Relaxed surfaces of NbTi3As2 (I4mm)

Miller indices refer to the conventional cell with roughly a = 3.6 Å, c = 14.4 Å. A slab's termination, or an adsorbate's site, needn't be the most stable one. Unless it was free, the lattice is the bulk crystal's, which may come from another functional.

A (001) slab (4 As, 2 Nb and 6 Ti atoms), relaxed in r2SCAN with the first 6 atoms held:
12
Lattice="3.7007 0 0 0 3.7007 0 0 0 26.8443" pbc="T T F"
Nb 0 0 6.394
As 1.85 1.85 6.654
Ti 1.85 0 8.646
Ti 0 1.85 8.646
As 1.85 1.85 10.562
Ti 0 0 11.15
Nb 1.85 1.85 13.208
As 0 0 13.773
Ti 1.85 0 15.701
Ti 0 1.85 15.701
As 0 0 17.693
Ti 1.85 1.85 17.887

A (001) slab with H added as an adsorbate (16 As, 1 H, 8 Nb and 24 Ti atoms), relaxed in r2SCAN with the first 24 atoms held:
49
Lattice="7.4014 0 0 0 7.4014 0 0 0 26.8443" pbc="T T F"
Nb 0 0 6.394
Nb 3.701 0 6.394
Nb 0 3.701 6.394
Nb 3.701 3.701 6.394
As 1.85 1.85 6.654
As 5.551 1.85 6.654
As 1.85 5.551 6.654
As 5.551 5.551 6.654
Ti 1.85 0 8.646
Ti 5.551 0 8.646
Ti 0 1.85 8.646
Ti 3.701 1.85 8.646
Ti 1.85 3.701 8.646
Ti 5.551 3.701 8.646
Ti 0 5.551 8.646
Ti 3.701 5.551 8.646
As 1.85 1.85 10.562
As 5.551 1.85 10.562
As 1.85 5.551 10.562
As 5.551 5.551 10.562
Ti 0 0 11.15
Ti 3.701 0 11.15
Ti 0 3.701 11.15
Ti 3.701 3.701 11.15
Nb 5.551 1.837 13.205
Nb 1.85 1.89 13.215
Nb 1.85 5.512 13.215
Nb 5.551 5.565 13.205
As 0.03 0 13.766
As 3.671 0 13.766
As 3.721 3.701 13.787
As 7.381 3.701 13.787
Ti 5.551 0 15.594
Ti 0.005 1.869 15.701
Ti 3.696 1.869 15.701
Ti 1.85 3.701 15.724
Ti 0.005 5.532 15.701
Ti 3.696 5.532 15.701
Ti 1.85 0 15.75
Ti 5.551 3.701 15.753
As 3.83 0 17.581
As 7.272 0 17.581
As 0.078 3.701 17.74
As 3.623 3.701 17.74
Ti 5.551 1.903 17.908
Ti 5.551 5.499 17.908
Ti 1.85 1.604 18.076
Ti 1.85 5.798 18.076
H 1.85 0 19.214

A (001) slab with H added as an adsorbate (16 As, 1 H, 8 Nb and 24 Ti atoms), relaxed in r2SCAN with the first 24 atoms held:
49
Lattice="7.4014 0 0 0 7.4014 0 0 0 26.8443" pbc="T T F"
Nb 0 0 6.394
Nb 3.701 0 6.394
Nb 0 3.701 6.394
Nb 3.701 3.701 6.394
As 1.85 1.85 6.654
As 5.551 1.85 6.654
As 1.85 5.551 6.654
As 5.551 5.551 6.654
Ti 1.85 0 8.646
Ti 5.551 0 8.646
Ti 0 1.85 8.646
Ti 3.701 1.85 8.646
Ti 1.85 3.701 8.646
Ti 5.551 3.701 8.646
Ti 0 5.551 8.646
Ti 3.701 5.551 8.646
As 1.85 1.85 10.562
As 5.551 1.85 10.562
As 1.85 5.551 10.562
As 5.551 5.551 10.562
Ti 0 0 11.15
Ti 3.701 0 11.15
Ti 0 3.701 11.15
Ti 3.701 3.701 11.15
Nb 1.85 1.85 13.221
Nb 5.551 1.85 13.206
Nb 1.85 5.551 13.206
Nb 5.551 5.551 13.209
As -0.001 -0.001 13.778
As 3.701 -0.001 13.778
As -0.001 3.701 13.778
As 3.701 3.701 13.778
Ti 5.551 0.002 15.703
Ti 3.703 1.85 15.703
Ti 7.4 1.85 15.703
Ti 1.85 3.703 15.703
Ti 5.551 3.699 15.703
Ti 0.002 5.551 15.703
Ti 3.699 5.551 15.703
Ti 1.85 7.4 15.703
As 0.008 0.008 17.686
As 3.693 0.008 17.686
As 0.008 3.693 17.686
As 3.693 3.693 17.686
Ti 5.551 1.85 17.914
Ti 1.85 5.551 17.914
Ti 5.551 5.551 17.897
Ti 1.85 1.85 18.143
H 1.85 1.85 19.896

A (001) slab with H added as an adsorbate (16 As, 1 H, 8 Nb and 24 Ti atoms), relaxed in r2SCAN with the first 24 atoms held:
49
Lattice="7.4014 0 0 0 7.4014 0 0 0 26.8443" pbc="T T F"
Ti 1.85 1.85 6.463
Ti 5.551 1.85 6.463
Ti 1.85 5.551 6.463
Ti 5.551 5.551 6.463
As 0 0 6.657
As 3.701 0 6.657
As 0 3.701 6.657
As 3.701 3.701 6.657
Ti 1.85 0 8.649
Ti 5.551 0 8.649
Ti 0 1.85 8.649
Ti 3.701 1.85 8.649
Ti 1.85 3.701 8.649
Ti 5.551 3.701 8.649
Ti 0 5.551 8.649
Ti 3.701 5.551 8.649
As 0 0 10.575
As 3.701 0 10.575
As 0 3.701 10.575
As 3.701 3.701 10.575
Nb 1.85 1.85 11.15
Nb 5.551 1.85 11.15
Nb 1.85 5.551 11.15
Nb 5.551 5.551 11.15
Ti 0 0.018 13.22
Ti 0 3.682 13.22
Ti 3.701 3.717 13.211
Ti 3.701 7.385 13.211
As 1.865 1.85 13.784
As 5.537 1.85 13.784
As 1.831 5.551 13.783
As 5.571 5.551 13.783
Ti 3.701 5.551 15.63
Ti 1.847 0.021 15.699
Ti 5.554 0.021 15.699
Ti 0 1.85 15.695
Ti 3.701 1.85 15.747
Ti 1.847 3.679 15.699
Ti 5.554 3.679 15.699
Ti 0 5.551 15.741
As 1.948 5.551 17.588
As 5.454 5.551 17.588
As 1.78 1.85 17.729
As 5.622 1.85 17.729
Nb 3.701 0.042 17.97
Nb 3.701 3.659 17.97
Nb 0 3.841 18.076
Nb 0 7.261 18.076
H 0 5.551 19.16

A (001) slab with OH added as an adsorbate (16 As, 1 H, 8 Nb, 1 O and 24 Ti atoms), relaxed in r2SCAN with the first 24 atoms held:
50
Lattice="7.4014 0 0 0 7.4014 0 0 0 26.8443" pbc="T T F"
Nb 0 0 6.394
Nb 3.701 0 6.394
Nb 0 3.701 6.394
Nb 3.701 3.701 6.394
As 1.85 1.85 6.654
As 5.551 1.85 6.654
As 1.85 5.551 6.654
As 5.551 5.551 6.654
Ti 1.85 0 8.646
Ti 5.551 0 8.646
Ti 0 1.85 8.646
Ti 3.701 1.85 8.646
Ti 1.85 3.701 8.646
Ti 5.551 3.701 8.646
Ti 0 5.551 8.646
Ti 3.701 5.551 8.646
As 1.85 1.85 10.562
As 5.551 1.85 10.562
As 1.85 5.551 10.562
As 5.551 5.551 10.562
Ti 0 0 11.15
Ti 3.701 0 11.15
Ti 0 3.701 11.15
Ti 3.701 3.701 11.15
Nb 1.85 1.849 13.221
Nb 5.55 1.848 13.201
Nb 1.848 5.55 13.201
Nb 5.552 5.551 13.212
As 0 0 13.779
As 3.7 3.7 13.778
As 7.4 3.698 13.779
As 3.699 7.4 13.779
Ti 1.849 0.004 15.71
Ti 5.551 0.011 15.696
Ti 0.008 1.849 15.71
Ti 3.694 1.849 15.705
Ti 1.849 3.696 15.705
Ti 5.55 3.686 15.697
Ti 3.69 5.55 15.697
Ti 0.008 5.55 15.696
As 0.005 0.005 17.681
As 3.695 0.003 17.681
As 0.003 3.695 17.681
As 3.696 3.695 17.682
Ti 5.547 1.848 17.912
Ti 1.848 5.547 17.913
Ti 5.552 5.551 17.904
Ti 1.859 1.857 18.277
O 1.783 1.792 20.087
H 1.459 1.52 20.943

A (001) slab with OH added as an adsorbate (16 As, 1 H, 8 Nb, 1 O and 24 Ti atoms), relaxed in r2SCAN with the first 24 atoms held:
50
Lattice="7.4014 0 0 0 7.4014 0 0 0 26.8443" pbc="T T F"
Nb 0 0 6.394
Nb 3.701 0 6.394
Nb 0 3.701 6.394
Nb 3.701 3.701 6.394
As 1.85 1.85 6.654
As 5.551 1.85 6.654
As 1.85 5.551 6.654
As 5.551 5.551 6.654
Ti 1.85 0 8.646
Ti 5.551 0 8.646
Ti 0 1.85 8.646
Ti 3.701 1.85 8.646
Ti 1.85 3.701 8.646
Ti 5.551 3.701 8.646
Ti 0 5.551 8.646
Ti 3.701 5.551 8.646
As 1.85 1.85 10.562
As 5.551 1.85 10.562
As 1.85 5.551 10.562
As 5.551 5.551 10.562
Ti 0 0 11.15
Ti 3.701 0 11.15
Ti 0 3.701 11.15
Ti 3.701 3.701 11.15
Nb 5.552 1.841 13.204
Nb 1.853 1.896 13.215
Nb 1.853 5.505 13.215
Nb 5.552 5.56 13.204
As 0.035 0 13.764
As 3.668 0 13.765
As 3.724 3.701 13.788
As 7.381 3.701 13.787
Ti 5.551 0 15.582
Ti 0.009 1.874 15.695
Ti 3.694 1.874 15.698
Ti 1.852 3.701 15.722
Ti 0.009 5.527 15.695
Ti 3.694 5.528 15.698
Ti 1.851 0 15.764
Ti 5.554 3.701 15.759
As 7.243 0 17.545
As 3.859 0 17.555
As 0.106 3.701 17.749
As 3.609 3.701 17.753
Ti 5.559 1.931 17.913
Ti 5.559 5.471 17.913
Ti 1.864 1.558 18.148
Ti 1.864 5.844 18.148
O 1.854 0 19.597
H 1.037 0 20.109

A (001) slab (16 As, 8 Nb and 24 Ti atoms), relaxed in r2SCAN with the first 24 atoms held:
48
Lattice="7.4014 0 0 0 7.4014 0 0 0 26.8443" pbc="T T F"
Nb 0 0 6.394
Nb 3.701 0 6.394
Nb 0 3.701 6.394
Nb 3.701 3.701 6.394
As 1.85 1.85 6.654
As 5.551 1.85 6.654
As 1.85 5.551 6.654
As 5.551 5.551 6.654
Ti 1.85 0 8.646
Ti 5.551 0 8.646
Ti 0 1.85 8.646
Ti 3.701 1.85 8.646
Ti 1.85 3.701 8.646
Ti 5.551 3.701 8.646
Ti 0 5.551 8.646
Ti 3.701 5.551 8.646
As 1.85 1.85 10.562
As 5.551 1.85 10.562
As 1.85 5.551 10.562
As 5.551 5.551 10.562
Ti 0 0 11.15
Ti 3.701 0 11.15
Ti 0 3.701 11.15
Ti 3.701 3.701 11.15
Nb 1.857 1.853 13.209
Nb 5.558 1.852 13.209
Nb 1.857 5.553 13.21
Nb 5.558 5.553 13.208
As 0.006 0.002 13.777
As 3.707 0.002 13.777
As 0.006 3.703 13.777
As 3.707 3.703 13.777
Ti 5.557 0.006 15.704
Ti 0.01 1.852 15.704
Ti 3.703 1.852 15.704
Ti 1.857 3.707 15.704
Ti 5.557 3.699 15.704
Ti 0.002 5.553 15.704
Ti 3.711 5.553 15.704
Ti 1.857 7.4 15.704
As 0.005 0.001 17.697
As 3.707 0.003 17.698
As 0.007 3.703 17.698
As 3.706 3.702 17.698
Ti 1.856 1.852 17.891
Ti 5.558 1.853 17.891
Ti 1.857 5.554 17.891
Ti 5.556 5.552 17.891
